Relaxed structures: P63/mmc BN(0001) on R-3m CaCN2(01-12)

11 cells of BN(0001) on 3 of CaCN2(01-12), with [5-4-10] along [20-2-1]; the film is strained by +1.1% and −1.9% in the plane and +0.3% along its normal. The learned potential PET-MAD placed the film on the substrate, for up to three pairs of terminations. DFT then relaxed up to 6 Å on each side of the interface, with the rest of the substrate held and the rest of the film rigid, and the same atoms of each slab alone.

The interface (66 B, 21 C, 21 Ca and 108 N atoms), relaxed in r2SCAN+rVV10:
216
Lattice="3.6669 5.3789 0 -7.3338 5.3789 0 0 0 51.2" pbc="T T F"
N -1.832 1.681 6.73
N -5.499 7.06 6.73
N -1.832 7.06 6.73
C -5.498 5.9 7.094
C -1.831 5.9 7.094
C 1.836 5.9 7.094
Ca -3.663 3.148 7.171
Ca 0.003 3.148 7.171
Ca -3.663 8.527 7.171
N -5.497 4.724 7.484
N -1.83 4.724 7.484
N 1.837 4.724 7.484
N -3.667 2.966 9.572
N 0 2.966 9.572
N -3.667 8.344 9.572
C 0 1.831 10.032
Ca -5.499 4.524 9.991
Ca -1.832 4.524 9.991
Ca 1.835 4.524 9.991
C -3.667 7.21 10.032
C 0 7.21 10.032
N 0.001 0.696 10.493
N -3.666 6.075 10.493
N 0.001 6.075 10.493
N -5.5 4.2 12.451
N -1.833 4.2 12.451
N 1.834 4.2 12.451
Ca 0 0.379 12.936
C -1.833 3.069 12.936
C 1.834 3.069 12.936
Ca -3.667 5.758 12.936
Ca 0 5.758 12.936
C -1.833 8.448 12.936
N -1.833 1.938 13.42
N -5.5 7.317 13.42
N -1.833 7.317 13.42
N 0 0.071 15.371
N -3.667 5.449 15.371
N 0 5.449 15.371
Ca -1.833 1.629 15.855
C -3.667 4.319 15.855
C 0 4.319 15.855
Ca -5.5 7.008 15.855
Ca -1.833 7.008 15.855
C -3.667 9.697 15.855
N -3.667 3.188 16.339
N 0 3.188 16.339
N -3.667 8.567 16.339
N -5.5 6.699 18.29
N -1.833 6.699 18.29
N 1.833 6.699 18.29
Ca -3.667 2.879 18.774
Ca 0 2.879 18.774
C -5.5 5.569 18.774
C -1.833 5.569 18.774
C 1.834 5.569 18.774
Ca -3.667 8.258 18.774
N -5.5 4.438 19.259
N -1.833 4.438 19.259
N 1.833 4.438 19.259
N 0.001 2.578 21.221
N -3.664 7.957 21.221
N 0.002 7.958 21.221
C 0.002 1.437 21.669
Ca -5.497 4.126 21.705
Ca -1.832 4.127 21.703
Ca 1.836 4.125 21.702
C -3.665 6.816 21.672
C 0.003 6.816 21.669
N 0.004 0.296 22.121
N -3.665 5.676 22.125
N 0.004 5.675 22.119
N -1.83 3.96 24.203
N 1.836 3.954 24.203
N -1.83 9.341 24.21
Ca 0.004 0.13 24.519
C -1.829 2.771 24.543
C 1.838 2.767 24.55
Ca -3.661 5.51 24.529
Ca 0.008 5.51 24.519
C -1.828 8.151 24.55
N -1.829 1.598 24.87
N -5.495 6.976 24.889
N -1.825 6.98 24.882
B -2.552 3.549 27.831
B 1.779 4.039 27.825
B -4.891 4.529 27.845
N -3.447 4.689 27.781
N 0.883 5.177 27.807
B 1.449 6.492 27.845
B -3.217 8.439 27.85
N -4.112 9.576 27.811
N -0.778 1.261 27.902
B -0.218 2.573 27.876
N 1.219 2.733 27.88
N -1.114 3.706 27.855
B -0.557 5.019 27.879
B -7.219 5.51 27.887
N -5.781 5.663 27.878
B -2.883 6.003 27.867
N -1.446 6.15 27.924
B -5.221 6.978 27.851
N -3.78 7.13 27.87
B -0.887 7.464 27.878
N 0.551 7.621 27.872
N -1.78 8.598 27.875
B -0.755 1.284 31.158
N -0.194 2.596 31.16
B 1.245 2.751 31.158
N -2.528 3.574 31.157
B -1.088 3.729 31.158
N 1.806 4.063 31.157
N -4.861 4.552 31.157
B -3.422 4.707 31.16
N -0.527 5.041 31.158
B 0.912 5.196 31.159
N -7.195 5.53 31.158
B -5.755 5.685 31.158
N -2.861 6.019 31.159
B -1.421 6.174 31.158
N 1.473 6.508 31.16
N -5.194 6.997 31.161
B -3.755 7.152 31.159
N -0.861 7.486 31.162
B 0.578 7.641 31.159
N -3.194 8.464 31.158
B -1.755 8.618 31.158
B -4.088 9.597 31.158
N -0.784 1.224 34.454
B -0.223 2.536 34.454
N 1.216 2.691 34.454
B -2.557 3.514 34.454
N -1.117 3.669 34.454
B 1.777 4.003 34.454
B -4.89 4.492 34.454
N -3.45 4.647 34.454
B -0.557 4.981 34.454
N 0.883 5.136 34.454
B -7.224 5.47 34.454
N -5.784 5.625 34.454
B -2.89 5.959 34.454
N -1.45 6.114 34.454
B 1.443 6.448 34.454
B -5.224 6.937 34.454
N -3.784 7.092 34.454
B -0.89 7.426 34.454
N 0.55 7.581 34.454
B -3.224 8.404 34.454
N -1.784 8.559 34.454
N -4.117 9.537 34.454
B -0.785 1.227 37.699
N -0.224 2.539 37.699
B 1.215 2.694 37.699
N -2.558 3.517 37.699
B -1.118 3.672 37.699
N 1.776 4.006 37.699
N -4.891 4.495 37.699
B -3.452 4.65 37.699
N -0.558 4.984 37.699
B 0.882 5.139 37.699
N -7.225 5.473 37.699
B -5.785 5.628 37.699
N -2.891 5.962 37.699
B -1.451 6.117 37.699
N 1.442 6.451 37.699
N -5.225 6.94 37.699
B -3.785 7.095 37.699
N -0.891 7.429 37.699
B 0.549 7.584 37.699
N -3.225 8.407 37.699
B -1.785 8.562 37.699
B -4.118 9.54 37.699
N -0.797 1.211 41.048
B -0.237 2.523 41.049
N 1.203 2.678 41.048
B -2.571 3.501 41.049
N -1.131 3.656 41.048
B 1.763 3.99 41.049
B -4.904 4.479 41.049
N -3.464 4.634 41.048
B -0.571 4.968 41.049
N 0.869 5.123 41.048
B -7.238 5.457 41.049
N -5.798 5.612 41.048
B -2.904 5.946 41.049
N -1.464 6.101 41.048
B 1.43 6.435 41.049
B -5.237 6.924 41.049
N -3.798 7.079 41.048
B -0.904 7.413 41.049
N 0.536 7.568 41.048
B -3.237 8.391 41.049
N -1.798 8.546 41.048
N -4.131 9.524 41.048
B -0.764 1.224 44.387
N -0.204 2.536 44.386
B 1.236 2.691 44.387
N -2.537 3.514 44.386
B -1.097 3.669 44.387
N 1.797 4.003 44.386
N -4.871 4.492 44.386
B -3.431 4.647 44.387
N -0.537 4.981 44.386
B 0.903 5.136 44.387
N -7.204 5.47 44.386
B -5.764 5.625 44.387
N -2.87 5.959 44.386
B -1.431 6.114 44.387
N 1.463 6.448 44.386
N -5.204 6.937 44.386
B -3.764 7.092 44.387
N -0.87 7.426 44.386
B 0.57 7.581 44.387
N -3.204 8.404 44.386
B -1.764 8.559 44.387
B -4.097 9.537 44.387

The strained slab of P63/mmc BN(0001) alone (66 B and 66 N atoms), relaxed in r2SCAN+rVV10:
132
Lattice="3.6669 5.3789 0 -7.3338 5.3789 0 0 0 30.24" pbc="T T F"
N -0.76 1.256 6.813
B -0.199 2.568 6.813
N 1.24 2.723 6.813
B -2.532 3.546 6.812
N -1.093 3.701 6.813
B 1.801 4.035 6.813
B -4.866 4.524 6.812
N -3.426 4.68 6.813
B -0.532 5.013 6.813
N 0.907 5.168 6.813
B -7.199 5.502 6.813
N -5.76 5.658 6.813
B -2.866 5.991 6.812
N -1.426 6.147 6.813
B 1.468 6.48 6.813
B -5.199 6.969 6.813
N -3.76 7.125 6.813
B -0.866 7.458 6.812
N 0.574 7.614 6.813
B -3.199 8.437 6.813
N -1.76 8.591 6.813
N -4.093 9.57 6.813
B -0.751 1.27 10.14
N -0.191 2.582 10.141
B 1.249 2.738 10.14
N -2.524 3.561 10.141
B -1.084 3.716 10.14
N 1.81 4.049 10.141
N -4.857 4.539 10.141
B -3.417 4.694 10.14
N -0.524 5.028 10.141
B 0.916 5.183 10.14
N -7.191 5.517 10.141
B -5.751 5.672 10.14
N -2.857 6.006 10.141
B -1.417 6.161 10.141
N 1.476 6.495 10.141
N -5.191 6.984 10.141
B -3.751 7.139 10.141
N -0.857 7.473 10.141
B 0.582 7.628 10.14
N -3.191 8.451 10.141
B -1.751 8.606 10.14
B -4.085 9.584 10.141
N -0.758 1.281 13.495
B -0.198 2.593 13.494
N 1.242 2.748 13.495
B -2.532 3.571 13.494
N -1.092 3.726 13.495
B 1.802 4.06 13.494
B -4.865 4.549 13.494
N -3.425 4.704 13.495
B -0.531 5.038 13.494
N 0.909 5.193 13.495
B -7.199 5.527 13.494
N -5.759 5.682 13.495
B -2.865 6.016 13.494
N -1.425 6.171 13.495
B 1.469 6.505 13.494
B -5.198 6.994 13.494
N -3.758 7.149 13.495
B -0.865 7.483 13.494
N 0.575 7.638 13.495
B -3.198 8.461 13.494
N -1.758 8.616 13.495
N -4.092 9.594 13.495
B -0.759 1.285 16.739
N -0.199 2.597 16.739
B 1.241 2.752 16.739
N -2.533 3.575 16.739
B -1.093 3.73 16.739
N 1.801 4.064 16.739
N -4.866 4.553 16.739
B -3.426 4.708 16.739
N -0.532 5.042 16.739
B 0.907 5.197 16.739
N -7.199 5.53 16.739
B -5.76 5.686 16.739
N -2.866 6.02 16.739
B -1.426 6.175 16.739
N 1.468 6.508 16.739
N -5.199 6.998 16.739
B -3.76 7.153 16.739
N -0.866 7.487 16.739
B 0.574 7.642 16.739
N -3.199 8.464 16.739
B -1.76 8.62 16.739
B -4.093 9.598 16.739
N -0.772 1.268 20.089
B -0.212 2.581 20.09
N 1.228 2.735 20.089
B -2.545 3.559 20.09
N -1.106 3.713 20.089
B 1.788 4.048 20.09
B -4.879 4.537 20.09
N -3.439 4.691 20.089
B -0.545 5.026 20.09
N 0.895 5.18 20.089
B -7.212 5.515 20.09
N -5.772 5.669 20.089
B -2.879 6.004 20.09
N -1.439 6.158 20.089
B 1.455 6.493 20.09
B -5.212 6.982 20.09
N -3.772 7.136 20.089
B -0.878 7.471 20.09
N 0.561 7.625 20.089
B -3.212 8.449 20.09
N -1.772 8.603 20.089
N -4.106 9.581 20.089
B -0.739 1.282 23.428
B -3.072 2.26 23.428
N -0.178 2.594 23.427
B 1.262 2.749 23.428
N -2.512 3.572 23.427
B -1.072 3.727 23.428
N 1.822 4.061 23.427
N -4.845 4.55 23.427
B -3.405 4.705 23.428
N -0.512 5.039 23.427
B 0.928 5.194 23.428
N -7.179 5.528 23.427
B -5.739 5.683 23.428
N -2.845 6.017 23.427
B -1.405 6.172 23.428
N 1.488 6.506 23.427
N -5.179 6.995 23.427
B -3.739 7.15 23.428
N -0.845 7.484 23.427
N -3.178 8.461 23.427
B -1.739 8.617 23.428
B -4.072 9.595 23.428
